Relaxed structures from a DFT study of Cu on Ga's site at the Ga core of the 30° Shockley partial in GaAs (F-43m)

They can include metastable forms and reference structures, such as a clean host or a free molecule. Learned potentials proposed many of the starting structures, and made any amorphous part.

The defect in the dipole's cell (As288CuGa287), relaxed in r2SCAN:
576
Lattice="21.4436 -19.6645 0.9696 20.3312 19.6645 -0.8532 0 0 16.0337" pbc="T T T"
As 12.494 9.407 -0.359
Ga 28.724 10.222 -0.294
As 17.196 6.137 -0.185
As 24.152 6.123 -0.162
Ga 19.52 6.945 -0.154
Ga 26.457 6.937 -0.213
As 19.488 9.398 -0.164
As 26.429 9.388 -0.219
Ga 14.834 10.21 -0.232
Ga 21.808 10.203 -0.166
As 14.859 12.672 -0.203
Ga 24.116 13.469 -0.153
Ga 17.261 3.688 -0.119
Ga 24.218 3.674 -0.103
As 21.805 12.66 -0.122
Ga 17.195 13.477 -0.132
As 24.138 15.928 -0.077
Ga 22.025 0.407 0.045
As 17.256 15.936 -0.043
Ga 19.587 16.768 -0.018
As 12.969 -0.456 0.142
Ga 15.214 0.417 0.053
Ga 26.863 -2.855 0.238
Ga 12.986 -2.917 0.287
As 29.296 -6.935 0.404
As 31.646 -3.587 0.397
Ga 10.728 -6.307 0.468
Ga 31.628 -6.069 0.498
As 10.757 -3.897 0.476
As 8.392 -7.008 0.592
Ga 6.1 -2.905 0.718
Ga 34.005 -2.814 0.864
As 6.141 -0.428 0.859
Ga 3.904 0.442 0.968
As 41.229 -0.43 1.105
Ga 38.939 0.403 1.167
As 4.219 2.885 1.206
As 34.168 -0.372 1.287
Ga 6.58 3.689 1.267
As 6.634 6.147 1.37
Ga 34.49 3.743 1.507
As 34.528 6.186 1.537
Ga 8.98 6.931 1.558
Ga 11.328 10.252 1.619
As 11.426 2.81 1.683
As 32.192 2.991 1.675
As 13.688 6.132 1.721
Ga 29.91 6.995 1.667
As 29.899 9.434 1.685
As 9.582 -0.623 1.765
Ga 13.742 3.677 1.798
Ga 27.681 3.68 1.846
As 27.625 6.134 1.782
Ga 16.019 6.946 1.807
Ga 22.996 6.941 1.844
As 16.003 9.402 1.788
As 22.963 9.39 1.829
Ga 18.336 10.203 1.849
Ga 25.272 10.194 1.796
As 25.262 12.649 1.834
As 18.433 2.863 1.91
As 25.383 2.858 1.906
Ga 20.746 3.681 1.919
As 20.68 6.131 1.861
As 18.345 12.663 1.879
Ga 20.668 13.471 1.902
As 23.218 -0.413 2.048
As 30.045 -0.409 1.954
Ga 25.521 0.407 2.008
As 20.715 15.933 1.981
Ga 23.029 16.767 1.959
As 16.278 -0.412 2.113
Ga 11.765 0.397 2.075
Ga 18.575 0.416 2.069
As 18.731 -16.795 2.212
Ga 21.041 -15.961 2.178
As 21.044 -3.681 2.191
Ga 16.409 -2.865 2.217
Ga 23.356 -2.864 2.193
As 21.107 -13.505 2.255
Ga 16.499 -12.672 2.314
Ga 23.426 -12.683 2.264
As 16.504 -10.221 2.337
As 23.449 -10.226 2.292
Ga 18.812 -9.405 2.293
Ga 25.774 -9.411 2.335
As 18.79 -6.952 2.275
As 25.768 -6.953 2.308
Ga 21.102 -6.135 2.259
As 14.117 -3.704 2.307
As 28.054 -3.676 2.286
Ga 30.376 -2.821 2.323
Ga 14.155 -6.158 2.352
Ga 28.095 -6.133 2.38
Ga 9.555 -3.012 2.408
Ga 32.172 0.651 2.381
As 30.447 -10.257 2.485
Ga 11.88 -9.443 2.462
As 11.863 -6.999 2.494
As 32.796 -6.936 2.538
Ga 7.231 -6.207 2.613
As 7.251 -3.759 2.669
Ga 7.494 0.414 2.746
Ga 35.142 -6.157 2.761
As 35.195 -3.698 2.848
Ga 37.552 -2.902 2.94
As 2.837 -0.429 2.977
Ga 0.553 0.412 3.042
As 37.794 -0.446 3.154
Ga 35.51 0.36 3.254
As 7.794 2.828 3.259
As 35.619 2.851 3.463
Ga 10.168 3.587 3.609
As 10.16 6.072 3.594
Ga 33.378 6.988 3.561
As 12.49 9.404 3.649
Ga 31.084 3.847 3.689
As 31.05 6.261 3.678
Ga 12.489 6.93 3.699
Ga 28.739 10.22 3.708
As 14.926 2.857 3.845
As 28.841 2.863 3.84
As 17.189 6.131 3.827
As 24.157 6.131 3.848
Ga 26.461 6.952 3.789
As 26.443 9.401 3.785
Ga 14.826 10.212 3.781
As 14.853 12.676 3.811
As 21.916 2.865 3.934
Ga 17.253 3.68 3.894
Ga 24.22 3.682 3.905
Ga 19.515 6.949 3.863
As 19.499 9.402 3.857
Ga 21.843 10.176 3.872
As 21.82 12.647 3.893
Ga 17.193 13.468 3.895
Ga 24.129 13.473 3.864
As 24.183 15.939 3.931
Ga 22.061 0.414 4.043
Ga 28.915 0.383 3.978
As 17.24 15.931 3.982
Ga 19.569 16.751 4
As 19.767 -0.411 4.064
As 26.628 -0.417 4.057
Ga 15.056 0.414 4.087
As 22.184 -16.788 4.177
Ga 17.579 -15.97 4.233
Ga 24.512 -15.954 4.186
As 17.579 -3.687 4.218
As 24.532 -3.686 4.221
Ga 19.88 -2.863 4.186
As 12.732 -0.435 4.198
As 17.641 -13.509 4.303
As 24.583 -13.497 4.271
Ga 19.95 -12.685 4.267
Ga 26.915 -12.683 4.334
As 19.966 -10.227 4.295
Ga 22.282 -9.409 4.292
As 15.329 -6.964 4.341
As 22.266 -6.953 4.273
Ga 17.631 -6.14 4.28
Ga 24.588 -6.141 4.297
Ga 12.94 -2.884 4.299
Ga 26.851 -2.862 4.255
As 13.05 -10.241 4.437
As 26.949 -10.221 4.353
Ga 15.349 -9.413 4.352
As 29.3 -6.932 4.41
As 31.663 -3.585 4.402
Ga 29.285 -9.406 4.462
Ga 10.668 -6.144 4.485
Ga 31.633 -6.069 4.503
As 10.638 -3.663 4.5
As 8.384 -6.995 4.602
Ga 6.168 -2.906 4.722
As 6.417 -0.44 4.818
Ga 34.044 -2.852 4.858
Ga 4.093 0.414 4.939
Ga 32.256 0.647 4.865
As 41.158 -0.44 5.137
Ga 38.869 0.403 5.211
As 4.249 2.873 5.204
As 34.38 -0.437 5.282
Ga 6.596 3.679 5.261
As 6.645 6.14 5.367
Ga 34.511 3.749 5.486
As 34.536 6.19 5.545
As 32.229 2.973 5.639
Ga 8.985 6.931 5.559
Ga 11.328 10.253 5.627
As 11.381 2.785 5.714
As 13.67 6.111 5.733
Ga 29.897 7.007 5.707
As 29.886 9.444 5.711
Ga 13.719 3.651 5.814
Ga 27.669 3.692 5.825
As 27.611 6.146 5.795
Ga 16.002 6.936 5.816
Ga 22.99 7.003 5.837
As 15.993 9.391 5.789
Ga 25.223 10.172 5.784
As 30.243 -0.352 5.948
As 18.439 2.867 5.916
As 25.372 2.866 5.919
Ga 20.749 3.698 5.926
As 20.682 6.149 5.874
As 22.924 9.439 5.913
Ga 18.339 10.167 5.892
As 18.359 12.64 5.889
As 25.254 12.635 5.855
Ga 20.693 13.435 5.935
Ga 18.595 0.418 6.04
Ga 25.483 0.412 6.048
As 20.727 15.916 5.984
Ga 23.034 16.772 5.952
As 16.304 -0.416 6.06
As 23.192 -0.414 6.075
As 18.72 -16.795 6.225
Ga 21.033 -15.959 6.189
As 21.041 -3.681 6.206
Ga 16.411 -2.869 6.21
Ga 23.352 -2.866 6.206
As 21.103 -13.502 6.265
Ga 16.504 -12.669 6.32
Ga 23.422 -12.676 6.274
As 16.505 -10.218 6.349
As 23.451 -10.219 6.3
Ga 18.813 -9.404 6.304
Ga 25.778 -9.404 6.345
As 18.789 -6.95 6.289
As 25.777 -6.944 6.316
Ga 14.16 -6.161 6.346
Ga 21.1 -6.135 6.271
As 14.12 -3.708 6.285
As 28.077 -3.657 6.29
Ga 30.405 -2.785 6.321
Ga 11.623 0.384 6.272
Ga 11.872 -9.445 6.44
As 11.865 -7.003 6.435
Ga 28.107 -6.119 6.387
As 30.449 -10.258 6.491
As 32.793 -6.935 6.548
Ga 7.215 -6.221 6.631
Ga 9.521 -3.01 6.624
As 7.226 -3.777 6.715
Ga 35.137 -6.157 6.781
As 35.18 -3.695 6.883
As 2.873 -0.42 6.916
Ga 7.351 0.437 6.947
Ga 37.532 -2.89 6.963
Ga 0.584 0.415 6.997
As 37.708 -0.426 7.209
As 9.515 -0.616 7.256
Ga 35.412 0.438 7.341
As 7.757 2.856 7.288
As 35.602 2.897 7.483
Ga 10.146 3.605 7.631
As 10.15 6.083 7.607
Ga 33.369 6.993 7.567
Ga 31.085 3.73 7.675
As 31.067 6.182 7.675
Ga 12.485 6.933 7.709
As 12.489 9.406 7.657
Ga 28.701 10.221 7.724
As 28.812 2.888 7.837
As 17.186 6.131 7.831
Ga 26.441 6.954 7.805
As 26.405 9.401 7.797
Ga 14.829 10.204 7.785
Cu 21.791 10.196 7.835
As 14.862 12.668 7.813
Ga 29.001 0.444 7.912
As 14.943 2.851 7.851
As 21.91 2.866 7.942
Ga 17.255 3.687 7.898
Ga 24.212 3.698 7.915
As 24.132 6.151 7.852
Ga 19.491 6.996 7.858
As 19.568 9.429 7.861
As 21.832 12.564 7.914
Ga 17.203 13.467 7.888
Ga 24.079 13.47 7.862
As 24.145 15.934 7.941
As 26.7 -0.405 8.033
As 17.258 15.931 7.974
Ga 19.589 16.762 7.997
As 19.724 -0.407 8.082
Ga 15.212 0.415 8.07
Ga 22.026 0.413 8.062
As 22.194 -16.787 8.176
Ga 17.58 -15.965 8.248
Ga 24.522 -15.955 8.183
As 17.562 -3.681 8.229
As 24.542 -3.679 8.227
Ga 19.867 -2.86 8.195
As 12.967 -0.457 8.159
As 17.641 -13.505 8.313
As 24.587 -13.499 8.271
Ga 19.95 -12.683 8.277
Ga 26.922 -12.693 8.335
As 19.97 -10.225 8.303
Ga 22.286 -9.406 8.302
As 22.273 -6.95 8.281
Ga 17.62 -6.136 8.291
Ga 24.594 -6.135 8.304
Ga 12.985 -2.918 8.304
Ga 26.864 -2.854 8.255
As 13.029 -10.221 8.445
As 26.951 -10.228 8.359
Ga 15.337 -9.412 8.361
As 15.313 -6.959 8.352
As 29.296 -6.935 8.42
As 31.646 -3.588 8.413
Ga 29.284 -9.41 8.469
Ga 10.724 -6.308 8.485
Ga 31.627 -6.07 8.514
As 10.757 -3.898 8.493
As 8.389 -7.008 8.609
Ga 6.102 -2.9 8.735
Ga 34.004 -2.814 8.88
As 6.143 -0.423 8.877
Ga 3.904 0.442 8.985
As 41.228 -0.432 9.12
Ga 38.937 0.404 9.184
As 4.22 2.886 9.223
As 34.165 -0.371 9.302
Ga 6.581 3.689 9.284
As 6.634 6.147 9.388
Ga 34.489 3.744 9.523
As 34.527 6.187 9.553
Ga 8.98 6.931 9.576
Ga 11.327 10.252 9.636
As 11.423 2.808 9.7
As 32.191 2.991 9.691
As 13.682 6.129 9.739
Ga 29.901 6.998 9.685
As 29.886 9.437 9.703
As 9.582 -0.623 9.783
Ga 13.739 3.675 9.814
As 27.614 6.141 9.798
Ga 16.01 6.947 9.818
As 15.99 9.401 9.807
As 22.906 9.459 9.787
Ga 18.332 10.178 9.807
Ga 25.218 10.191 9.815
As 25.261 12.651 9.841
As 18.433 2.866 9.925
As 25.377 2.866 9.92
Ga 20.744 3.696 9.932
Ga 27.676 3.687 9.864
As 20.674 6.147 9.861
Ga 22.976 7.008 9.851
As 18.356 12.65 9.889
Ga 20.688 13.464 9.869
As 30.044 -0.41 9.97
Ga 25.519 0.412 10.023
As 20.715 15.935 9.996
Ga 23.026 16.772 9.969
As 16.278 -0.411 10.13
As 23.218 -0.412 10.063
Ga 11.763 0.396 10.093
Ga 18.576 0.418 10.086
As 18.733 -16.794 10.229
Ga 21.042 -15.96 10.194
As 21.044 -3.68 10.208
Ga 16.409 -2.864 10.234
Ga 23.357 -2.864 10.209
As 21.108 -13.503 10.271
Ga 16.498 -12.672 10.33
Ga 23.427 -12.683 10.28
As 23.45 -10.225 10.308
Ga 18.812 -9.405 10.309
As 18.791 -6.951 10.292
As 25.768 -6.954 10.325
Ga 21.103 -6.134 10.275
As 14.117 -3.703 10.324
As 28.054 -3.677 10.302
Ga 30.376 -2.822 10.339
As 16.504 -10.221 10.352
Ga 25.775 -9.411 10.351
Ga 14.154 -6.158 10.369
Ga 28.096 -6.134 10.397
Ga 9.555 -3.012 10.425
Ga 32.171 0.652 10.397
As 30.447 -10.257 10.503
Ga 11.871 -9.443 10.48
As 11.861 -6.999 10.51
As 32.796 -6.936 10.554
Ga 7.224 -6.205 10.627
As 7.252 -3.758 10.685
Ga 35.142 -6.159 10.773
Ga 7.494 0.417 10.764
As 35.195 -3.698 10.863
Ga 37.552 -2.9 10.953
As 2.836 -0.424 10.994
Ga 0.551 0.417 11.056
As 37.792 -0.443 11.169
Ga 35.508 0.361 11.269
As 7.794 2.83 11.277
As 35.618 2.852 11.479
Ga 10.168 3.588 11.626
As 10.16 6.073 11.613
Ga 33.378 6.987 11.577
Ga 31.084 3.846 11.706
As 31.049 6.26 11.692
Ga 12.489 6.931 11.717
As 12.487 9.405 11.67
Ga 28.731 10.223 11.728
As 17.189 6.132 11.839
Ga 26.455 6.955 11.809
As 19.492 9.405 11.848
As 26.428 9.405 11.802
Ga 14.822 10.214 11.793
Ga 21.829 10.193 11.833
As 14.852 12.678 11.824
As 14.926 2.857 11.862
As 21.914 2.864 11.945
As 28.84 2.862 11.854
Ga 17.252 3.68 11.909
Ga 24.215 3.686 11.916
As 24.147 6.142 11.851
Ga 19.514 6.953 11.864
As 21.812 12.662 11.897
Ga 17.192 13.473 11.885
Ga 24.124 13.478 11.86
As 24.181 15.943 11.944
Ga 28.914 0.382 11.994
As 17.239 15.935 11.992
Ga 19.567 16.766 12.008
As 19.766 -0.411 12.08
As 26.627 -0.418 12.071
Ga 15.055 0.414 12.104
Ga 22.061 0.413 12.058
As 22.185 -16.784 12.193
Ga 17.579 -15.968 12.249
Ga 24.513 -15.951 12.203
As 17.578 -3.687 12.235
As 24.532 -3.687 12.237
Ga 19.88 -2.863 12.203
As 12.732 -0.435 12.215
As 17.641 -13.508 12.318
As 24.583 -13.496 12.288
Ga 19.95 -12.684 12.283
As 19.967 -10.226 12.31
Ga 22.283 -9.408 12.308
As 22.267 -6.953 12.289
Ga 17.631 -6.14 12.297
Ga 24.588 -6.141 12.314
Ga 12.939 -2.884 12.317
Ga 26.851 -2.863 12.27
Ga 26.916 -12.682 12.351
As 26.949 -10.22 12.37
Ga 15.349 -9.413 12.367
As 15.328 -6.964 12.357
As 29.3 -6.932 12.427
As 31.663 -3.585 12.418
As 13.05 -10.242 12.451
Ga 29.285 -9.406 12.48
Ga 10.668 -6.144 12.502
Ga 31.633 -6.069 12.519
As 10.637 -3.663 12.517
As 8.382 -6.993 12.616
Ga 6.167 -2.904 12.736
As 6.417 -0.438 12.835
Ga 34.045 -2.851 12.872
Ga 32.256 0.646 12.88
Ga 4.092 0.417 12.956
As 41.156 -0.428 13.15
Ga 38.867 0.408 13.225
As 4.248 2.875 13.221
As 34.38 -0.436 13.298
Ga 6.596 3.679 13.279
As 6.644 6.141 13.385
Ga 34.511 3.749 13.502
As 34.537 6.19 13.561
Ga 8.985 6.932 13.577
Ga 11.326 10.254 13.645
As 11.383 2.787 13.731
As 32.229 2.972 13.654
Ga 29.901 7.004 13.722
As 29.891 9.441 13.724
Ga 13.722 3.653 13.832
Ga 27.669 3.685 13.841
As 13.676 6.115 13.751
As 27.615 6.14 13.807
Ga 16.011 6.937 13.827
As 15.998 9.396 13.807
Ga 25.267 10.194 13.82
As 18.438 2.863 13.931
As 25.373 2.861 13.928
Ga 20.749 3.681 13.941
As 20.68 6.131 13.878
Ga 22.995 6.942 13.864
As 22.959 9.391 13.862
Ga 18.332 10.2 13.85
As 25.254 12.646 13.859
As 18.346 12.661 13.895
Ga 20.668 13.477 13.905
As 30.243 -0.353 13.964
As 20.72 15.939 13.993
Ga 23.035 16.776 13.964
As 16.302 -0.418 14.077
As 23.192 -0.416 14.091
Ga 18.593 0.415 14.058
Ga 25.483 0.407 14.061
As 18.717 -16.791 14.241
Ga 21.032 -15.957 14.206
As 21.04 -3.683 14.223
Ga 16.41 -2.87 14.227
Ga 23.352 -2.867 14.222
As 21.102 -13.5 14.281
Ga 16.505 -12.669 14.336
Ga 23.421 -12.675 14.29
As 23.45 -10.218 14.317
Ga 18.813 -9.404 14.32
As 18.789 -6.951 14.306
As 25.776 -6.944 14.333
Ga 21.1 -6.136 14.288
As 14.119 -3.709 14.302
As 28.077 -3.658 14.306
Ga 30.405 -2.786 14.337
Ga 11.624 0.385 14.289
As 16.506 -10.219 14.365
Ga 25.777 -9.404 14.362
Ga 14.16 -6.162 14.363
Ga 28.107 -6.119 14.403
As 30.447 -10.257 14.51
Ga 11.877 -9.446 14.455
As 11.865 -7.004 14.452
As 32.792 -6.934 14.565
Ga 7.224 -6.218 14.646
Ga 9.521 -3.01 14.641
As 7.224 -3.775 14.73
Ga 35.136 -6.154 14.793
As 35.179 -3.694 14.899
As 2.874 -0.418 14.933
Ga 37.532 -2.888 14.973
Ga 0.585 0.418 15.012
Ga 7.35 0.435 14.964
As 37.71 -0.425 15.225
As 9.516 -0.615 15.272
As 7.757 2.855 15.305
Ga 35.413 0.437 15.358
As 35.601 2.896 15.5
Ga 10.147 3.606 15.648
As 10.153 6.084 15.623
Ga 33.373 6.992 15.583
Ga 31.087 3.727 15.692
As 31.072 6.178 15.69
Ga 12.488 6.935 15.726
Ga 29.001 0.44 15.929
As 14.948 2.855 15.868
As 28.815 2.884 15.852
As 26.7 -0.407 16.048
As 21.912 2.857 15.96
As 19.724 -0.411 16.098
As 22.193 -16.785 16.192
Ga 24.521 -15.954 16.201
As 17.561 -3.683 16.246
As 24.542 -3.679 16.244
Ga 19.866 -2.862 16.212
Ga 17.578 -15.963 16.265
As 17.64 -13.504 16.33
As 24.586 -13.498 16.288
Ga 19.95 -12.683 16.295
As 19.97 -10.226 16.32
Ga 22.285 -9.407 16.319
As 22.273 -6.951 16.298
Ga 17.619 -6.138 16.308
Ga 24.593 -6.135 16.321
Ga 26.92 -12.692 16.352
As 26.949 -10.228 16.377
Ga 15.34 -9.413 16.377
As 15.313 -6.96 16.369
As 13.032 -10.223 16.46
Ga 29.282 -9.409 16.487
